Relaxed structures: P63/mmc Ho(0001) on P63mc GaN(10-10)

3 cells of Ho(0001) on 2 of GaN(10-10), with [01-10] along [1-21-3]; the film is strained by +2.2% and −3.9% in the plane and +0.8% along its normal. The learned potential PET-MAD placed the film on the substrate, for up to three pairs of terminations. DFT then relaxed up to 6 Å on each side of the interface, with the rest of the substrate held and the rest of the film rigid, and the same atoms of each slab alone.

The interface (Ga28Ho15N28), relaxed in r2SCAN+rVV10:
71
Lattice="3.1824 5.1828 0 -3.1824 5.1828 0 0 0 44.8" pbc="T T F"
N 0 3.224 6.868
N 0 8.407 6.868
Ga -0.001 5.015 7.131
Ga -0.001 10.198 7.131
Ga -1.59 2.605 7.672
Ga 1.593 2.605 7.672
N -1.592 5.841 7.746
N 1.591 5.841 7.746
N -1.59 3.223 9.592
N 1.592 3.223 9.592
Ga -1.592 5.163 9.646
Ga 1.59 5.163 9.646
N -0.002 0.646 10.51
Ga 0.001 2.606 10.5
N -0.002 5.829 10.51
Ga 0.001 7.788 10.5
Ga 0 0 12.349
N 0 3.23 12.349
Ga 0 5.183 12.349
N 0 8.413 12.349
Ga -1.591 2.591 13.268
Ga 1.591 2.591 13.268
N -1.591 5.822 13.268
N 1.591 5.822 13.268
N -1.591 3.23 15.105
N 1.591 3.23 15.105
Ga -1.591 5.183 15.105
Ga 1.591 5.183 15.105
N 0 0.639 16.023
Ga 0 2.591 16.023
N 0 5.822 16.023
Ga 0 7.774 16.023
Ga 0 0 17.861
N 0 3.23 17.861
Ga 0 5.183 17.861
N 0 8.413 17.861
Ga -1.591 2.591 18.779
Ga 1.591 2.591 18.779
N -1.591 5.822 18.779
N 1.591 5.822 18.779
N -1.594 3.231 20.613
N 1.604 3.232 20.612
Ga -1.58 5.179 20.61
Ga 1.586 5.179 20.611
N 0.004 0.648 21.503
Ga 0.006 2.591 21.504
N 0.003 5.821 21.561
Ga 0.005 7.782 21.564
Ga 0.006 0.056 23.316
N 0.013 3.178 23.33
Ga 0.006 5.122 23.377
N 0.013 8.452 23.388
Ga -1.544 2.626 24.388
Ga 1.575 2.631 24.387
N 1.602 5.741 24.412
N -1.587 5.753 24.416
Ho 0.05 9.654 26.07
Ho 0.029 6.139 26.177
Ho 0.001 2.762 26.959
Ho -1.335 4.59 29.265
Ho 1.886 6.11 29.307
Ho -1.094 7.956 29.334
Ho -0.126 2.749 32.053
Ho -0.126 6.204 32.053
Ho -0.126 9.659 32.053
Ho -1.242 4.477 34.949
Ho 1.94 6.204 34.949
Ho -1.242 7.932 34.949
Ho -0.112 2.738 37.722
Ho -0.112 6.193 37.722
Ho -0.112 9.648 37.722

The strained slab of P63/mmc Ho(0001) alone (Ho15), relaxed in r2SCAN+rVV10:
15
Lattice="3.1824 5.1828 0 -3.1824 5.1828 0 0 0 25.6" pbc="T T F"
Ho -0.038 2.778 7.287
Ho -0.039 6.234 7.282
Ho -0.039 9.689 7.28
Ho -1.167 4.508 10.01
Ho 2.016 6.235 10.01
Ho -1.166 7.963 10.01
Ho -0.043 2.78 12.809
Ho -0.043 6.236 12.809
Ho -0.043 9.691 12.809
Ho -1.159 4.508 15.704
Ho 2.024 6.236 15.704
Ho -1.159 7.964 15.704
Ho -0.029 2.77 18.478
Ho -0.029 6.225 18.478
Ho -0.029 9.68 18.478
